Relaxed structures from a DFT study of Al(N(CH3)2)2(iPr-amd) adsorbed on Al/Ni-terminated NiAl(110)

They can include metastable forms and reference structures, such as a clean host or a free molecule. Learned potentials proposed many of the starting structures, and made any amorphous part.

A slab (Al57C12H29N4Ni56), relaxed in rev-vdW-DF2 with the first 56 atoms held:
158
Lattice="14.112 0 0 -4.704 11.6418 0 0 0 27.5" pbc="T T F"
Ni 0 0 6
Ni 7.056 0 6
Al 4.704 0.832 6
Al 11.76 0.832 6
Ni 2.352 1.663 6
Ni 9.408 1.663 6
Al 0 2.495 6
Al 7.056 2.495 6
Ni 4.704 3.326 6
Ni 11.76 3.326 6
Al 2.352 4.158 6
Al 9.408 4.158 6
Ni 0 4.989 6
Ni 7.056 4.989 6
Al -2.352 5.821 6
Al 4.704 5.821 6
Ni 2.352 6.652 6
Ni 9.408 6.652 6
Al 0 7.484 6
Al 7.056 7.484 6
Ni -2.352 8.316 6
Ni 4.704 8.316 6
Al 2.352 9.147 6
Al 9.408 9.147 6
Ni 0 9.979 6
Ni 7.056 9.979 6
Al -2.352 10.81 6
Al 4.704 10.81 6
Ni 3.528 0 8.037
Ni 10.584 0 8.037
Al 1.176 0.832 8.037
Al 8.232 0.832 8.037
Ni 5.88 1.663 8.037
Ni 12.936 1.663 8.037
Al 3.528 2.495 8.037
Al 10.584 2.495 8.037
Ni 1.176 3.326 8.037
Ni 8.232 3.326 8.037
Al -1.176 4.158 8.037
Al 5.88 4.158 8.037
Ni 3.528 4.989 8.037
Ni 10.584 4.989 8.037
Al 1.176 5.821 8.037
Al 8.232 5.821 8.037
Ni -1.176 6.652 8.037
Ni 5.88 6.652 8.037
Al 3.528 7.484 8.037
Al 10.584 7.484 8.037
Ni 1.176 8.316 8.037
Ni 8.232 8.316 8.037
Al -1.176 9.147 8.037
Al 5.88 9.147 8.037
Ni -3.528 9.979 8.037
Ni 3.528 9.979 8.037
Al 1.176 10.81 8.037
Al 8.232 10.81 8.037
Ni 0.004 0 10.043
Ni 7.061 0.002 10.034
Ni 2.346 1.66 10.03
Ni 9.406 1.661 10.046
Ni 4.699 3.332 10.035
Ni 11.751 3.321 10.031
Ni 7.06 4.993 10.031
Ni 9.411 6.652 10.044
Ni -2.352 8.311 10.037
Ni 0.003 9.976 10.028
Ni 7.068 9.983 10.029
Al 4.704 0.829 10.07
Al 11.76 0.831 10.071
Al -0.007 2.495 10.06
Al 7.056 2.495 10.072
Al 2.356 4.17 10.077
Al 9.405 4.157 10.074
Ni 0.03 5.005 10.076
Al 4.692 5.82 10.076
Al 11.758 5.813 10.059
Ni 2.351 6.654 10.106
Al 0.003 7.48 10.067
Al 7.06 7.489 10.06
Ni 4.679 8.292 10.078
Al 2.354 9.143 10.069
Al 9.414 9.148 10.073
Al -2.35 10.808 10.076
Al 4.714 10.809 10.056
Ni 3.533 0.001 12.001
Ni 10.581 0.006 11.995
Ni 5.875 1.661 11.994
Ni 12.937 1.657 11.993
Ni 1.176 3.32 11.967
Ni 8.228 3.324 12.001
Ni 3.514 5.013 12.034
Ni 10.581 4.992 11.995
Ni -1.179 6.647 11.969
Ni 5.887 6.647 11.966
Ni 1.191 8.288 11.978
Ni 8.24 8.315 11.992
Ni -3.521 9.978 12.002
Ni 3.539 9.987 11.963
Al 3.519 2.502 12.143
Al -1.194 4.147 12.135
Al 5.875 4.167 12.148
Al 5.9 9.162 12.128
Al 1.177 0.83 12.186
Al 8.227 0.83 12.188
Al 10.584 2.496 12.195
Al 8.233 5.821 12.185
Al 10.59 7.484 12.189
Al -1.16 9.143 12.174
Al 1.177 10.797 12.171
Al 8.234 10.808 12.194
Al 1.159 5.795 12.537
Al 3.558 7.497 12.519
H 4.497 3.376 14.438
N 1.044 5.696 14.644
H 5.642 6.726 14.646
N 3.691 7.595 14.618
H 1.261 3.571 14.671
H -0.94 6.457 14.724
H 2.023 8.916 14.783
H 3.603 9.714 14.77
H -0.408 4.147 14.878
H 0.317 7.694 14.878
H 5.615 8.493 14.852
C 0.644 4.352 15.14
C 5.092 7.557 15.115
C 3.057 8.83 15.144
Al 2.833 6.006 15.223
C 0.05 6.669 15.166
H 6.587 2.608 15.338
H 4.389 1.2 15.418
C 4.566 3.347 15.542
H 6.488 4.371 15.51
H 2.844 2.021 15.714
C 6.061 3.42 15.864
N 3.825 4.544 15.949
C 3.915 2.029 15.968
H 0.74 4.299 16.241
H 5.117 7.448 16.215
H 3.071 8.845 16.246
H -0.027 6.595 16.261
H 6.276 3.325 16.939
H 4.017 1.823 17.044
C 3.585 4.954 17.203
N 2.848 6.075 17.215
H 1.272 8.284 17.595
H 4.681 3.4 18.225
H 3.828 8.556 18.161
H 0.418 6.882 18.292
C 4.042 4.254 18.45
C 1.275 7.557 18.421
C 2.588 6.781 18.473
H 4.714 7.182 18.853
C 3.749 7.71 18.86
H 3.167 3.896 19.013
H 4.593 4.945 19.102
H 2.483 6.029 19.276
H 1.131 8.112 19.36
H 3.591 8.12 19.869

A slab (Al57C12H29N4Ni56), relaxed in rev-vdW-DF2 with the first 56 atoms held:
158
Lattice="14.112 0 0 -4.704 11.6418 0 0 0 27.5" pbc="T T F"
Ni 0 0 6
Ni 7.056 0 6
Al 4.704 0.832 6
Al 11.76 0.832 6
Ni 2.352 1.663 6
Ni 9.408 1.663 6
Al 0 2.495 6
Al 7.056 2.495 6
Ni 4.704 3.326 6
Ni 11.76 3.326 6
Al 2.352 4.158 6
Al 9.408 4.158 6
Ni 0 4.989 6
Ni 7.056 4.989 6
Al -2.352 5.821 6
Al 4.704 5.821 6
Ni 2.352 6.652 6
Ni 9.408 6.652 6
Al 0 7.484 6
Al 7.056 7.484 6
Ni -2.352 8.316 6
Ni 4.704 8.316 6
Al 2.352 9.147 6
Al 9.408 9.147 6
Ni 0 9.979 6
Ni 7.056 9.979 6
Al -2.352 10.81 6
Al 4.704 10.81 6
Ni 3.528 0 8.037
Ni 10.584 0 8.037
Al 1.176 0.832 8.037
Al 8.232 0.832 8.037
Ni 5.88 1.663 8.037
Ni 12.936 1.663 8.037
Al 3.528 2.495 8.037
Al 10.584 2.495 8.037
Ni 1.176 3.326 8.037
Ni 8.232 3.326 8.037
Al -1.176 4.158 8.037
Al 5.88 4.158 8.037
Ni 3.528 4.989 8.037
Ni 10.584 4.989 8.037
Al 1.176 5.821 8.037
Al 8.232 5.821 8.037
Ni -1.176 6.652 8.037
Ni 5.88 6.652 8.037
Al 3.528 7.484 8.037
Al 10.584 7.484 8.037
Ni 1.176 8.316 8.037
Ni 8.232 8.316 8.037
Al -1.176 9.147 8.037
Al 5.88 9.147 8.037
Ni -3.528 9.979 8.037
Ni 3.528 9.979 8.037
Al 1.176 10.81 8.037
Al 8.232 10.81 8.037
Ni 0 0.001 10.031
Ni 2.353 1.663 10.04
Ni 9.404 1.669 10.041
Ni 4.696 3.326 10.04
Ni 7.058 4.987 10.04
Ni 2.36 6.655 10.033
Al 0.01 7.491 10.045
Ni 4.707 8.316 10.046
Ni 0.006 9.985 10.032
Ni 7.054 9.981 10.038
Ni 2.35 11.64 10.038
Al 4.704 0.834 10.073
Al 11.757 0.834 10.066
Al -0.001 2.495 10.067
Al 7.048 2.492 10.068
Ni 11.774 3.346 10.072
Al 2.347 4.159 10.066
Al 9.41 4.161 10.066
Ni -0.026 4.978 10.064
Al 4.706 5.822 10.072
Al 11.747 5.813 10.091
Ni 9.431 6.662 10.071
Al 7.057 7.484 10.065
Ni -2.37 8.297 10.065
Al 2.357 9.149 10.071
Al 9.408 9.148 10.066
Al -2.351 10.809 10.068
Al 4.703 10.812 10.074
Ni -1.163 6.665 11.944
Ni 3.525 0.005 11.995
Ni 10.588 0.005 11.997
Ni 5.876 1.664 12.001
Ni 12.944 1.678 11.975
Ni 1.151 3.325 11.983
Ni 8.217 3.321 11.988
Ni 3.522 4.987 11.991
Ni 10.582 4.988 12.05
Ni 5.885 6.658 11.996
Ni 1.177 8.317 11.987
Ni 8.248 8.324 11.975
Ni -3.535 9.958 11.981
Ni 3.529 9.974 11.999
Al 10.584 2.5 12.143
Al 1.184 5.827 12.132
Al 8.235 5.827 12.138
Al -1.167 9.155 12.131
Al 1.171 0.825 12.192
Al 8.228 0.822 12.172
Al 3.515 2.498 12.194
Al 5.864 4.16 12.169
Al 3.529 7.482 12.197
Al 5.889 9.15 12.191
Al 1.176 10.811 12.197
Al 8.238 10.817 12.191
Al -1.199 4.18 12.528
Al 10.585 7.452 12.528
H 8.469 3.576 14.18
N -1.356 4.346 14.555
N 10.684 7.254 14.558
Al 11.041 5.314 14.72
H -0.105 6.066 14.697
H -1.395 7.884 14.731
H 11.845 2.428 14.774
H 8.578 7.002 14.813
H -2.598 9.196 14.842
H 0.733 4.513 14.949
H -0.511 2.451 15.04
H 9.162 8.664 15.043
C -0.204 5.065 15.146
C -2.39 8.147 15.122
H 7.735 1.546 15.249
C 12.668 3.016 15.208
H 6.303 3.65 15.225
C 9.403 7.602 15.222
H 9.507 1.672 15.33
C 8.462 3.583 15.296
H 7.062 5.255 15.3
N 9.643 4.376 15.644
C 8.567 2.109 15.702
C 7.126 4.224 15.682
H -0.331 5.173 16.232
H -2.377 8.071 16.215
H 12.497 3.126 16.29
H 9.476 7.424 16.31
H 8.525 1.949 16.789
H 6.946 4.252 16.766
C 10.052 4.652 16.9
N 11.17 5.368 16.933
H -0.748 6.95 17.481
H 8.449 3.597 17.916
C 9.306 4.23 18.141
H -0.528 4.385 18.125
C 11.787 5.637 18.242
H -2.158 7.813 18.152
C -1.514 6.931 18.27
H 12.138 3.504 18.657
C -1.447 4.467 18.723
H 8.941 5.124 18.671
H 9.965 3.689 18.832
H 10.984 5.765 18.991
H -1.003 7.023 19.239
H -1.151 4.623 19.771

A slab (Al57C12H29N4Ni56), relaxed in rev-vdW-DF2 with the first 56 atoms held:
158
Lattice="14.112 0 0 -4.704 11.6418 0 0 0 27.5" pbc="T T F"
Ni 0 0 6
Ni 7.056 0 6
Al 4.704 0.832 6
Al 11.76 0.832 6
Ni 2.352 1.663 6
Ni 9.408 1.663 6
Al 0 2.495 6
Al 7.056 2.495 6
Ni 4.704 3.326 6
Ni 11.76 3.326 6
Al 2.352 4.158 6
Al 9.408 4.158 6
Ni 0 4.989 6
Ni 7.056 4.989 6
Al -2.352 5.821 6
Al 4.704 5.821 6
Ni 2.352 6.652 6
Ni 9.408 6.652 6
Al 0 7.484 6
Al 7.056 7.484 6
Ni -2.352 8.316 6
Ni 4.704 8.316 6
Al 2.352 9.147 6
Al 9.408 9.147 6
Ni 0 9.979 6
Ni 7.056 9.979 6
Al -2.352 10.81 6
Al 4.704 10.81 6
Ni 3.528 0 8.037
Ni 10.584 0 8.037
Al 1.176 0.832 8.037
Al 8.232 0.832 8.037
Ni 5.88 1.663 8.037
Ni 12.936 1.663 8.037
Al 3.528 2.495 8.037
Al 10.584 2.495 8.037
Ni 1.176 3.326 8.037
Ni 8.232 3.326 8.037
Al -1.176 4.158 8.037
Al 5.88 4.158 8.037
Ni 3.528 4.989 8.037
Ni 10.584 4.989 8.037
Al 1.176 5.821 8.037
Al 8.232 5.821 8.037
Ni -1.176 6.652 8.037
Ni 5.88 6.652 8.037
Al 3.528 7.484 8.037
Al 10.584 7.484 8.037
Ni 1.176 8.316 8.037
Ni 8.232 8.316 8.037
Al -1.176 9.147 8.037
Al 5.88 9.147 8.037
Ni -3.528 9.979 8.037
Ni 3.528 9.979 8.037
Al 1.176 10.81 8.037
Al 8.232 10.81 8.037
Ni 7.056 0 10.044
Ni 9.407 1.661 10.033
Ni 4.712 3.331 10.032
Ni 11.764 3.322 10.03
Ni 0.004 4.99 10.033
Ni 7.058 4.991 10.045
Ni 2.348 6.651 10.045
Ni 9.403 6.653 10.036
Ni -2.356 8.318 10.028
Ni 4.694 8.313 10.031
Ni 0 9.983 10.037
Ni 0 -0.001 10.102
Al 4.707 0.839 10.059
Al 11.772 0.833 10.074
Ni 2.324 1.646 10.072
Al -0.004 2.483 10.075
Al 7.059 2.496 10.074
Al 2.357 4.156 10.063
Al 9.407 4.159 10.072
Al -2.353 5.824 10.07
Al 4.703 5.822 10.072
Al -0.002 7.485 10.075
Al 7.047 7.486 10.058
Al 2.347 9.146 10.074
Al 9.405 9.152 10.067
Ni 7.081 10.002 10.072
Al -2.358 10.813 10.069
Al 4.703 10.807 10.063
Ni 3.531 0.005 11.965
Ni 10.59 0.007 11.97
Ni 12.95 1.64 12.025
Ni 5.883 1.661 11.996
Ni 1.169 3.32 11.972
Ni 8.236 3.329 12
Ni 3.526 4.994 11.995
Ni 10.586 4.994 11.995
Ni -1.179 6.649 11.999
Ni 5.884 6.649 11.995
Ni 1.168 8.313 12.002
Ni 8.225 8.316 11.967
Ni -3.55 10.002 11.982
Ni 3.522 9.98 11.993
Al 3.542 2.503 12.132
Al -1.175 4.147 12.147
Al 5.864 9.138 12.128
Al 8.236 0.833 12.185
Al 10.595 2.494 12.15
Al 5.88 4.156 12.194
Al 1.173 5.816 12.187
Al 8.236 5.823 12.187
Al 3.527 7.486 12.193
Al 10.585 7.498 12.174
Al -1.192 9.148 12.166
Al 1.172 10.809 12.185
Al 1.185 0.848 12.544
Al 8.21 10.805 12.548
H 3.357 0.154 14.601
H 8.069 8.535 14.584
H 10.883 0.001 14.702
N 1.358 0.888 14.673
H 1.115 3.01 14.744
N 8.079 10.663 14.678
H 10.744 2.283 14.842
H -1.152 3.803 14.785
H 6.104 9.874 14.842
H -2.576 10.54 14.823
H 2.797 2.452 14.874
H 9.66 9.237 14.93
C 8.586 9.342 15.136
C 6.672 10.768 15.149
C -2.301 11.565 15.11
C 1.759 2.231 15.176
Al 13.794 0.437 15.441
C -1.417 4.082 15.816
H 12.046 4.968 15.761
C 10.622 2.619 15.883
H 9.992 3.521 15.865
H 8.393 9.214 16.214
H -2.144 11.626 16.199
H 1.711 2.271 16.281
H -0.489 4.353 16.343
H 6.63 10.835 16.254
H 10.093 1.828 16.436
N 12.844 1.732 16.502
C 11.983 2.922 16.507
H -2.905 9.706 17.123
N 14.048 0.075 17.366
C 13.252 1.126 17.625
H 11.814 3.213 17.556
H 9.717 8.958 17.746
C -3.567 9.631 17.997
H 2.579 0.338 18.255
C -4.069 11.003 18.443
H -2.994 9.171 18.814
C 1.791 0.199 19.009
C 12.833 1.574 18.996
H 11.738 1.651 19.048
H -0.869 2.571 19.216
H 1.453 1.195 19.328
H 9.323 10.821 19.263
H 13.172 0.883 19.772
H -2.464 11.337 19.878

A slab (Al57C12H29N4Ni56), relaxed in rev-vdW-DF2 with the first 56 atoms held:
158
Lattice="14.112 0 0 -4.704 11.6418 0 0 0 27.5" pbc="T T F"
Ni 0 0 6
Ni 7.056 0 6
Al 4.704 0.832 6
Al 11.76 0.832 6
Ni 2.352 1.663 6
Ni 9.408 1.663 6
Al 0 2.495 6
Al 7.056 2.495 6
Ni 4.704 3.326 6
Ni 11.76 3.326 6
Al 2.352 4.158 6
Al 9.408 4.158 6
Ni 0 4.989 6
Ni 7.056 4.989 6
Al -2.352 5.821 6
Al 4.704 5.821 6
Ni 2.352 6.652 6
Ni 9.408 6.652 6
Al 0 7.484 6
Al 7.056 7.484 6
Ni -2.352 8.316 6
Ni 4.704 8.316 6
Al 2.352 9.147 6
Al 9.408 9.147 6
Ni 0 9.979 6
Ni 7.056 9.979 6
Al -2.352 10.81 6
Al 4.704 10.81 6
Ni 3.528 0 8.037
Ni 10.584 0 8.037
Al 1.176 0.832 8.037
Al 8.232 0.832 8.037
Ni 5.88 1.663 8.037
Ni 12.936 1.663 8.037
Al 3.528 2.495 8.037
Al 10.584 2.495 8.037
Ni 1.176 3.326 8.037
Ni 8.232 3.326 8.037
Al -1.176 4.158 8.037
Al 5.88 4.158 8.037
Ni 3.528 4.989 8.037
Ni 10.584 4.989 8.037
Al 1.176 5.821 8.037
Al 8.232 5.821 8.037
Ni -1.176 6.652 8.037
Ni 5.88 6.652 8.037
Al 3.528 7.484 8.037
Al 10.584 7.484 8.037
Ni 1.176 8.316 8.037
Ni 8.232 8.316 8.037
Al -1.176 9.147 8.037
Al 5.88 9.147 8.037
Ni -3.528 9.979 8.037
Ni 3.528 9.979 8.037
Al 1.176 10.81 8.037
Al 8.232 10.81 8.037
Ni 0.004 -0.001 10.039
Ni 9.418 1.668 10.03
Al 7.063 2.501 10.046
Ni 11.765 3.327 10.047
Ni -0.002 4.993 10.038
Ni 7.062 4.995 10.031
Ni 2.351 6.654 10.032
Ni 9.407 6.652 10.038
Ni -2.353 8.321 10.039
Ni 4.703 8.315 10.039
Ni 7.046 9.978 10.037
Al 4.686 0.821 10.1
Al 11.762 0.833 10.07
Ni 2.375 1.674 10.07
Al 0.003 2.496 10.066
Ni 4.684 3.306 10.063
Al 2.352 4.159 10.065
Al 9.414 4.161 10.072
Al -2.353 5.823 10.074
Al 4.704 5.819 10.068
Al -0.002 7.487 10.068
Al 7.055 7.486 10.072
Al 2.349 9.147 10.066
Al 9.4 9.144 10.066
Ni 0.012 9.996 10.071
Al -2.345 10.816 10.071
Al 4.698 10.812 10.064
Ni 2.321 11.63 10.065
Ni 5.889 1.675 11.949
Ni 10.576 -0.001 11.989
Ni 12.94 1.669 11.993
Ni 1.197 3.337 11.979
Ni 8.233 3.329 11.987
Ni 3.519 4.967 11.981
Ni 10.586 4.988 12.001
Ni -1.173 6.659 11.996
Ni 5.876 6.657 11.994
Ni 1.182 8.336 11.981
Ni 8.226 8.317 11.997
Ni -3.546 9.977 11.979
Ni 3.501 9.977 11.978
Al 1.18 0.841 12.135
Al 8.24 0.841 12.116
Al 5.889 4.164 12.126
Ni -1.179 11.639 12.075
Al 10.585 2.494 12.196
Al -1.165 4.162 12.191
Al 1.181 5.83 12.193
Al 8.231 5.823 12.196
Al 3.522 7.478 12.19
Al 10.577 7.479 12.174
Al -1.177 9.157 12.151
Al 5.865 9.151 12.191
Al 8.21 10.813 12.16
Al 3.533 2.457 12.544
Al 1.15 10.837 12.541
H -3.918 10.811 14.4
N 3.638 2.302 14.581
N 1.089 11.025 14.577
H 7.035 1.117 14.703
H -2.252 8.778 14.746
H 1.548 1.939 14.834
H 5.639 3.029 14.757
H 4.379 4.29 14.786
H 3.206 11.206 14.755
Al 4.131 0.409 14.9
H 0.197 9.106 14.855
H 2.036 3.638 15.02
H 1.963 9.143 15.048
C 6.995 0.086 15.089
C 4.626 3.267 15.122
C 2.336 2.597 15.23
C 1.033 9.702 15.246
C -4.144 10.744 15.476
H 9.108 10.066 15.587
H 0.269 0.102 15.833
C -2.558 8.795 15.803
H 10.695 8.115 15.907
N -1.792 11.129 16.122
H 6.992 0.113 16.186
H 4.627 3.251 16.219
C -2.934 10.213 16.235
H 2.407 2.454 16.323
H 0.911 9.824 16.338
H -1.725 8.402 16.407
N 4.568 0.723 16.92
C -1.161 11.58 17.226
H 6.159 1.955 17.258
H -3.223 10.162 17.296
C 5.447 1.394 17.886
H 2.071 11.307 18.139
H 4.109 3.11 18.171
C -1.613 11.204 18.613
C 6.297 0.444 18.749
H -1.612 10.111 18.734
C 4.739 2.437 18.769
H -2.641 11.553 18.788
H 7.091 1.014 19.253
H 5.489 3.051 19.291
H -0.971 11.635 19.38
H 4.1 1.975 19.534
H 1.005 11.583 19.529
